Relaxed structures from a DFT study of an N vacancy near the interface of pseudomorphic Al0.25Ga0.75N on GaN(0001)

They can include metastable forms and reference structures, such as a clean host or a free molecule. Learned potentials proposed many of the starting structures, and made any amorphous part.

A periodic cell (Al40Ga280N319, charge +3), relaxed in HSE06:
639
Lattice="12.7344 11.0283 0 -12.7344 11.0283 0 0 0 25.7721" pbc="T T T"
N -0.002 1.841 0.721
N -4.78 4.594 0.713
N -1.591 4.593 0.721
N 1.589 4.594 0.727
N 4.775 4.593 0.722
N -6.369 7.352 0.668
N -3.186 7.355 0.714
N 0 7.352 0.677
N 3.181 7.355 0.722
N 6.367 7.353 0.669
N -11.142 10.107 0.713
N -7.962 10.107 0.713
N -4.775 10.108 0.713
N -1.596 10.109 0.713
N 1.592 10.11 0.713
N 4.773 10.109 0.713
N 7.96 10.108 0.713
N 11.139 10.107 0.713
N -9.552 12.868 0.677
N -6.367 12.868 0.714
N -3.185 12.867 0.668
N -0.001 12.869 0.711
N 3.182 12.867 0.667
N 6.366 12.869 0.712
N 9.548 12.866 0.669
N -4.777 15.623 0.713
N -1.591 15.622 0.711
N 1.589 15.622 0.71
N 4.776 15.622 0.71
N -3.184 18.382 0.712
N -0.001 18.38 0.667
N 3.182 18.382 0.711
Ga -3.19 3.669 1.329
Ga 3.183 3.67 1.337
Ga -4.784 6.436 1.33
Ga -1.592 6.438 1.328
Ga 1.586 6.437 1.337
Ga 4.783 6.438 1.329
Ga -9.552 9.187 1.343
Ga -6.368 9.183 1.33
Ga -3.186 9.192 1.343
Ga -0.002 9.19 1.329
Ga 3.183 9.196 1.342
Ga 6.367 9.186 1.331
Ga 9.549 9.189 1.343
Ga -11.139 11.945 1.328
Ga -7.961 11.947 1.329
Ga -4.77 11.95 1.331
Ga 7.96 11.95 1.33
Ga 11.133 11.947 1.329
Ga -1.597 11.952 1.33
Ga 1.595 11.953 1.33
Ga 4.769 11.952 1.33
Ga -6.364 14.703 1.342
Ga -3.183 14.699 1.33
Ga -0.001 14.705 1.343
Ga 3.182 14.7 1.33
Ga 6.364 14.705 1.343
Ga -4.779 17.464 1.33
Ga -1.587 17.463 1.33
Ga 1.586 17.463 1.33
Ga 4.778 17.463 1.33
Ga -0.002 20.21 1.33
Ga -0.002 3.675 1.35
N -3.19 3.672 3.292
N -0.001 3.676 3.321
N 3.182 3.674 3.314
N -4.78 6.434 3.292
N -1.595 6.437 3.293
N 1.589 6.434 3.314
N 4.78 6.437 3.293
N -9.552 9.188 3.3
N -6.368 9.187 3.292
N -3.185 9.192 3.3
N -0.002 9.194 3.292
N 3.183 9.196 3.3
N 6.366 9.19 3.293
N 9.548 9.189 3.3
N -11.142 11.943 3.292
N -7.958 11.945 3.292
N -4.774 11.948 3.292
N 7.958 11.948 3.292
N 11.135 11.945 3.292
N -1.595 11.95 3.291
N 1.592 11.95 3.292
N 4.772 11.95 3.291
N -6.364 14.702 3.3
N -3.183 14.702 3.291
N -0.001 14.705 3.298
N 3.182 14.703 3.29
N 6.364 14.705 3.299
N -4.778 17.462 3.292
N -1.591 17.462 3.29
N 1.589 17.462 3.29
N 4.775 17.462 3.29
N -0.002 20.214 3.292
Ga -0.005 1.822 3.908
Ga -4.782 4.596 3.92
Ga -1.608 4.6 3.908
Ga 1.591 4.596 3.924
Ga 4.787 4.6 3.909
Ga -6.371 7.351 3.924
Ga -3.192 7.355 3.92
Ga -0.012 7.363 3.912
Ga 3.193 7.362 3.909
Ga 6.373 7.356 3.923
Ga -11.145 10.101 3.92
Ga -7.958 10.104 3.92
Ga -4.779 10.11 3.921
Ga -1.596 10.115 3.92
Ga 1.589 10.116 3.92
Ga 4.778 10.115 3.92
Ga 7.958 10.11 3.921
Ga 11.141 10.103 3.92
Ga -9.549 12.851 3.912
Ga -6.365 12.863 3.92
Ga -3.184 12.868 3.924
Ga -0.001 12.868 3.921
Ga 3.182 12.869 3.924
Ga 6.365 12.867 3.921
Ga 9.545 12.864 3.923
Ga -4.769 15.625 3.92
Ga -1.591 15.624 3.921
Ga 1.591 15.624 3.921
Ga 4.77 15.624 3.921
Ga -3.182 18.378 3.921
Ga -0.001 18.377 3.924
Ga 3.182 18.376 3.921
N -0.005 1.819 5.88
N -4.782 4.597 5.883
N -1.612 4.601 5.88
N 4.792 4.601 5.88
N -6.37 7.35 5.884
N -3.189 7.354 5.884
N -0.016 7.365 5.882
N 3.196 7.365 5.88
N 6.369 7.354 5.886
N -11.144 10.105 5.884
N -7.96 10.103 5.884
N -4.779 10.11 5.884
N -1.598 10.114 5.884
N 1.59 10.112 5.886
N 4.779 10.114 5.885
N 7.959 10.11 5.884
N 11.141 10.103 5.884
N -9.548 12.847 5.881
N -6.368 12.865 5.886
N -3.186 12.868 5.885
N -0.001 12.867 5.883
N 3.182 12.867 5.885
N 6.367 12.867 5.883
N 9.548 12.865 5.887
N -4.771 15.625 5.884
N -1.591 15.624 5.882
N 1.591 15.623 5.882
N 4.771 15.624 5.882
N -3.184 18.378 5.883
N -0.001 18.378 5.884
N 3.181 18.378 5.883
N 1.59 4.595 5.953
Ga -0.055 3.645 6.444
Ga 3.235 3.646 6.445
Ga 1.59 6.494 6.445
Ga -3.206 3.672 6.508
Ga -4.783 6.434 6.511
Ga -1.606 6.44 6.505
Ga 4.786 6.44 6.506
Ga -9.552 9.182 6.511
Ga -6.367 9.185 6.511
Ga -3.189 9.194 6.511
Ga -0.007 9.211 6.509
Ga 3.188 9.211 6.509
Ga 6.369 9.194 6.511
Ga 9.547 9.185 6.511
Ga -11.144 11.932 6.505
Ga -7.947 11.931 6.509
Ga -4.772 11.945 6.512
Ga 7.952 11.945 6.512
Ga 11.128 11.931 6.509
Ga -1.593 11.955 6.512
Ga 1.59 11.955 6.513
Ga 4.774 11.954 6.512
Ga -6.349 14.7 6.509
Ga -3.177 14.705 6.511
Ga 0.001 14.706 6.513
Ga 3.18 14.706 6.513
Ga 6.358 14.705 6.511
Ga -4.771 17.462 6.511
Ga -1.591 17.459 6.513
Ga 1.591 17.458 6.513
Ga 4.771 17.459 6.513
Ga -0.002 20.211 6.512
N -3.189 3.675 8.476
N -0.026 3.662 8.472
N 3.205 3.663 8.469
N -4.776 6.434 8.474
N -1.593 6.433 8.477
N 4.773 6.433 8.478
N 1.59 6.459 8.469
N -9.553 9.189 8.476
N -6.367 9.188 8.473
N -3.186 9.19 8.477
N -0.003 9.194 8.476
N 3.183 9.194 8.479
N 6.366 9.19 8.474
N 9.547 9.188 8.475
N -11.144 11.947 8.476
N -7.958 11.944 8.476
N -4.776 11.947 8.475
N 1.59 11.948 8.475
N 7.956 11.947 8.475
N 11.138 11.944 8.476
N -1.593 11.95 8.473
N 4.774 11.95 8.473
N -6.366 14.703 8.479
N -3.182 14.705 8.472
N -0.001 14.704 8.475
N 3.181 14.704 8.473
N 6.363 14.705 8.474
N -4.778 17.462 8.474
N -1.593 17.461 8.473
N 1.591 17.46 8.473
N 4.773 17.461 8.473
N 0 20.217 8.474
Ga 1.589 4.595 8.579
Ga -0.006 1.811 9.086
Ga -4.79 4.599 9.098
Ga -1.619 4.605 9.086
Ga 4.795 4.604 9.087
Ga -6.373 7.35 9.104
Ga -3.197 7.358 9.107
Ga -0.021 7.368 9.085
Ga 3.201 7.367 9.087
Ga 6.378 7.359 9.104
Ga -11.145 10.095 9.107
Ga -7.958 10.096 9.099
Ga -4.781 10.11 9.106
Ga -1.601 10.121 9.099
Ga 1.589 10.121 9.103
Ga 4.784 10.12 9.099
Ga 7.959 10.11 9.106
Ga 11.14 10.096 9.099
Ga -9.549 12.841 9.085
Ga -6.362 12.86 9.103
Ga -3.184 12.87 9.103
Ga -0.002 12.87 9.107
Ga 3.182 12.871 9.105
Ga 6.364 12.868 9.106
Ga 9.542 12.862 9.1
Ga -4.762 15.627 9.099
Ga -1.589 15.624 9.107
Ga 1.591 15.623 9.108
Ga 4.768 15.624 9.107
Ga -3.181 18.377 9.106
Ga 0 18.374 9.105
Ga 3.181 18.373 9.107
N 0.004 1.817 11.058
N -4.79 4.605 11.061
N -1.609 4.61 11.058
N 4.78 4.61 11.06
N -6.37 7.349 11.06
N -3.183 7.349 11.069
N -0.018 7.355 11.054
N 3.198 7.352 11.06
N 6.363 7.351 11.064
N -11.146 10.114 11.069
N -7.96 10.092 11.061
N -4.785 10.11 11.067
N -1.608 10.121 11.061
N 1.588 10.107 11.07
N 4.794 10.121 11.061
N 7.96 10.11 11.067
N 11.145 10.091 11.061
N -9.559 12.852 11.054
N -6.373 12.865 11.07
N -3.19 12.871 11.061
N -0.003 12.862 11.067
N 3.184 12.865 11.062
N 6.371 12.868 11.066
N 9.554 12.868 11.064
N -4.759 15.634 11.061
N -1.591 15.625 11.066
N 1.593 15.623 11.066
N 4.767 15.625 11.066
N -3.184 18.374 11.066
N 0.001 18.378 11.061
N 3.18 18.375 11.066
Ga -3.26 3.666 11.713
Ga -4.788 6.44 11.711
Ga -1.614 6.448 11.734
Ga 4.799 6.448 11.734
Ga -9.556 9.175 11.7
Ga -6.364 9.175 11.71
Ga -3.196 9.195 11.7
Ga 6.377 9.192 11.712
Ga 9.545 9.177 11.698
Ga -0.033 9.258 11.714
Ga 3.213 9.26 11.701
Ga -11.142 11.921 11.734
Ga -7.92 11.887 11.715
Ga -4.765 11.943 11.71
Ga 7.949 11.943 11.71
Ga 11.097 11.887 11.713
Ga -1.6 11.965 11.709
Ga 1.592 11.964 11.71
Ga 4.777 11.965 11.709
Ga -6.294 14.697 11.702
Ga -3.167 14.705 11.709
Ga 0.002 14.706 11.697
Ga 3.179 14.704 11.708
Ga 6.348 14.707 11.697
Ga -4.769 17.468 11.712
Ga -1.587 17.46 11.708
Ga 1.589 17.456 11.708
Ga 4.772 17.46 11.708
Ga 0.002 20.201 11.711
Ga -0.355 3.472 11.826
Ga 3.538 3.468 11.845
Ga 1.588 6.847 11.845
N -0.003 3.675 13.648
N -9.552 9.19 13.644
N -3.185 9.191 13.644
N 3.183 9.187 13.641
N 9.55 9.191 13.643
N -6.372 14.706 13.641
N -0.001 14.703 13.643
N 6.367 14.705 13.642
N -3.18 3.644 13.664
N 3.191 3.637 13.679
N -4.806 6.451 13.668
N -1.564 6.452 13.677
N 1.561 6.46 13.679
N 4.806 6.452 13.678
N -6.369 9.156 13.667
N -0.001 9.152 13.664
N 6.367 9.157 13.668
N -11.113 11.964 13.677
N -7.994 11.967 13.665
N -4.749 11.966 13.667
N -1.624 11.964 13.666
N 1.621 11.962 13.667
N 4.745 11.965 13.666
N 7.991 11.966 13.666
N 11.116 11.968 13.664
N -3.186 14.67 13.666
N 3.182 14.668 13.666
N -4.807 17.479 13.668
N -1.563 17.479 13.667
N 1.561 17.478 13.667
N 4.804 17.478 13.666
N -0.001 20.184 13.668
Ga 0.001 1.801 14.329
Ga -4.791 4.598 14.297
Ga -1.624 4.616 14.329
Ga 1.59 4.595 14.291
Ga 4.814 4.617 14.333
Al -6.373 7.351 14.278
Ga -3.202 7.364 14.301
Al -0.034 7.371 14.314
Ga 3.22 7.377 14.333
Al 6.382 7.362 14.285
Ga -11.142 10.088 14.3
Ga -7.961 10.096 14.298
Ga -4.778 10.11 14.294
Ga -1.604 10.118 14.298
Ga 1.592 10.118 14.299
Ga 4.782 10.118 14.297
Ga 7.963 10.11 14.294
Ga 11.139 10.096 14.298
Al -9.553 12.829 14.314
Ga -6.362 12.865 14.299
Al -3.184 12.868 14.278
Ga -0.001 12.872 14.292
Al 3.183 12.869 14.276
Ga 6.366 12.87 14.293
Al 9.545 12.864 14.283
Ga -4.765 15.626 14.298
Ga -1.587 15.623 14.291
Ga 1.589 15.622 14.29
Ga 4.772 15.622 14.291
Ga -3.179 18.381 14.293
Al 0 18.375 14.276
Ga 3.182 18.376 14.291
N -4.804 4.578 16.244
N 1.561 4.578 16.222
N -6.368 7.352 16.168
N -3.184 7.387 16.246
N -0.001 7.352 16.182
N 6.365 7.352 16.171
N -11.113 10.093 16.246
N -7.991 10.094 16.244
N -4.746 10.092 16.243
N -1.622 10.09 16.244
N 1.621 10.089 16.244
N 4.743 10.09 16.244
N 7.989 10.092 16.243
N 11.112 10.094 16.244
N -9.553 12.867 16.182
N -6.37 12.903 16.244
N -3.186 12.866 16.167
N -0.001 12.9 16.242
N 3.183 12.865 16.166
N 6.367 12.901 16.242
N 9.553 12.868 16.168
N -4.809 15.606 16.244
N -1.563 15.606 16.242
N 1.56 15.606 16.241
N 4.805 15.606 16.241
N -3.185 18.416 16.243
N -0.001 18.382 16.167
N 3.183 18.417 16.242
N 0 1.875 16.254
N -1.561 4.579 16.254
N 4.804 4.579 16.258
N 3.183 7.387 16.258
Al 0 14.705 16.847
Al 6.363 14.704 16.85
Ga -3.192 3.664 16.865
Al -0.002 3.676 16.861
Ga 3.183 3.666 16.869
Ga -4.788 6.438 16.858
Ga -1.593 6.443 16.873
Ga 1.582 6.44 16.869
Ga 4.791 6.443 16.876
Al -9.551 9.187 16.852
Ga -6.367 9.18 16.856
Al -3.186 9.193 16.853
Ga -0.001 9.191 16.866
Al 3.183 9.199 16.861
Ga 6.368 9.185 16.858
Al 9.549 9.189 16.851
Ga -11.136 11.943 16.873
Ga -7.96 11.947 16.866
Ga 11.127 11.947 16.865
Ga -4.766 11.951 16.856
Ga -1.6 11.955 16.855
Ga 1.598 11.956 16.855
Ga 4.766 11.955 16.855
Ga 7.963 11.951 16.856
Al -6.361 14.701 16.861
Ga -3.182 14.696 16.855
Ga 3.182 14.697 16.852
Ga -4.78 17.466 16.858
Ga -1.584 17.465 16.853
Ga 1.583 17.464 16.852
Ga 4.78 17.465 16.853
Ga -0.002 20.206 16.858
N 0.002 3.679 18.74
N -9.552 9.192 18.738
N -3.184 9.19 18.739
N 3.182 9.19 18.743
N 9.55 9.191 18.737
N -6.369 14.704 18.743
N -0.001 14.704 18.735
N 6.368 14.705 18.736
N -3.183 3.639 18.81
N 3.18 3.641 18.81
N 1.559 6.449 18.81
N -4.808 6.452 18.807
N -1.56 6.452 18.814
N 4.806 6.452 18.816
N -6.369 9.153 18.806
N -0.001 9.152 18.811
N 6.366 9.153 18.807
N -11.111 11.967 18.814
N -7.993 11.967 18.811
N -4.745 11.966 18.806
N -1.626 11.965 18.805
N 1.623 11.965 18.805
N 4.743 11.965 18.805
N 7.992 11.967 18.805
N 11.11 11.968 18.81
N -3.186 14.667 18.805
N 3.183 14.667 18.803
N -4.809 17.48 18.807
N -1.561 17.48 18.804
N 1.558 17.481 18.804
N 4.807 17.48 18.804
N -0.001 20.182 18.807
Ga -0.002 1.846 19.424
Ga -4.786 4.592 19.419
Ga -1.587 4.591 19.424
Ga 1.584 4.591 19.43
Ga 4.783 4.591 19.425
Al -6.37 7.352 19.414
Ga -3.188 7.362 19.422
Al -0.001 7.354 19.422
Ga 3.183 7.363 19.425
Al 6.369 7.354 19.42
Ga -11.137 10.102 19.421
Ga -7.967 10.103 19.419
Ga -4.77 10.106 19.417
Ga -1.601 10.107 19.419
Ga 1.598 10.108 19.421
Ga 4.769 10.107 19.419
Ga 7.966 10.106 19.417
Ga 11.135 10.104 19.419
Al -9.551 12.866 19.422
Ga -6.366 12.873 19.422
Al -3.184 12.867 19.414
Ga -0.001 12.876 19.414
Al 3.183 12.867 19.412
Ga 6.366 12.875 19.415
Al 9.549 12.866 19.419
Ga -4.781 15.62 19.419
Ga -1.585 15.619 19.414
Ga 1.584 15.619 19.413
Ga 4.78 15.619 19.413
Ga -3.183 18.389 19.416
Al -0.001 18.379 19.413
Ga 3.182 18.387 19.414
N -6.368 7.352 21.3
N 0 7.351 21.306
N 6.366 7.352 21.304
N -9.552 12.868 21.306
N -3.185 12.866 21.3
N 3.183 12.866 21.299
N 9.55 12.867 21.303
N -0.001 18.381 21.299
N -0.001 1.877 21.375
N -4.808 4.577 21.371
N -1.559 4.576 21.375
N 1.559 4.577 21.378
N 4.805 4.576 21.376
N -3.184 7.389 21.373
N 3.182 7.389 21.376
N -11.112 10.092 21.373
N -7.992 10.091 21.371
N -4.744 10.091 21.37
N -1.625 10.09 21.371
N 1.623 10.091 21.373
N 4.742 10.09 21.371
N 7.99 10.091 21.37
N 11.11 10.092 21.371
N -6.368 12.904 21.373
N -0.001 12.903 21.368
N 6.366 12.904 21.369
N -4.809 15.605 21.371
N -1.561 15.605 21.367
N 1.558 15.605 21.366
N 4.807 15.605 21.367
N -3.185 18.418 21.369
N 3.183 18.418 21.368
Ga -3.186 3.667 21.979
Al -0.001 3.676 21.984
Ga 3.183 3.667 21.984
Ga -4.786 6.438 21.976
Ga -1.586 6.438 21.98
Ga 1.583 6.438 21.984
Ga 4.783 6.438 21.981
Al -9.552 9.189 21.977
Ga -6.368 9.181 21.976
Al -3.185 9.191 21.977
Ga -0.001 9.183 21.979
Al 3.183 9.192 21.98
Ga 6.367 9.183 21.977
Al 9.55 9.19 21.976
Ga -11.136 11.951 21.98
Ga -7.967 11.951 21.979
Ga -4.767 11.951 21.976
Ga -1.6 11.953 21.975
Ga 1.598 11.954 21.975
Ga 4.766 11.953 21.975
Ga 7.964 11.952 21.976
Ga 11.133 11.951 21.979
Al -6.367 14.704 21.98
Ga -3.183 14.696 21.975
Al -0.001 14.705 21.973
Ga 3.182 14.696 21.973
Al 6.365 14.704 21.975
Ga -4.783 17.466 21.977
Ga -1.585 17.465 21.974
Ga 1.583 17.465 21.973
Ga 4.781 17.465 21.973
Ga -0.001 20.208 21.976
N -3.184 3.637 23.934
N 3.182 3.637 23.939
N 0 3.677 23.876
N -4.811 6.453 23.931
N -1.558 6.453 23.936
N 1.557 6.452 23.939
N 4.808 6.453 23.936
N -9.552 9.19 23.868
N -6.368 9.151 23.93
N -3.185 9.191 23.869
N -0.001 9.15 23.934
N 3.183 9.19 23.872
N 6.366 9.151 23.931
N 9.55 9.19 23.868
N -11.11 11.968 23.936
N -7.995 11.967 23.934
N -4.742 11.967 23.931
N -1.627 11.967 23.929
N 1.625 11.968 23.929
N 4.74 11.967 23.929
N 7.992 11.967 23.93
N 11.108 11.967 23.934
N -6.369 14.705 23.872
N -3.185 14.665 23.929
N -0.001 14.704 23.865
N 3.182 14.665 23.928
N 6.366 14.704 23.867
N -4.81 17.481 23.931
N -1.559 17.481 23.928
N 1.556 17.481 23.928
N 4.808 17.481 23.928
N -0.001 20.179 23.93
Ga -0.002 1.843 24.535
Ga -4.783 4.593 24.53
Ga -1.59 4.592 24.535
Ga 1.586 4.593 24.539
Ga 4.779 4.592 24.536
Al -6.37 7.352 24.539
Ga -3.187 7.358 24.531
Al -0.001 7.353 24.545
Ga 3.182 7.359 24.536
Al 6.368 7.353 24.541
Ga -11.139 10.104 24.53
Ga -7.965 10.105 24.53
Ga -4.773 10.107 24.531
Ga -1.598 10.108 24.53
Ga 1.595 10.109 24.531
Ga 4.771 10.108 24.531
Ga 7.963 10.107 24.53
Ga 11.137 10.105 24.53
Al -9.551 12.866 24.545
Ga -6.367 12.871 24.531
Al -3.184 12.867 24.539
Ga -0.001 12.873 24.529
Al 3.182 12.867 24.539
Ga 6.365 12.872 24.53
Al 9.549 12.866 24.54
Ga -4.779 15.621 24.53
Ga -1.588 15.621 24.529
Ga 1.586 15.621 24.528
Ga 4.778 15.621 24.529
Ga -3.184 18.385 24.53
Al -0.001 18.379 24.538
Ga 3.182 18.384 24.529
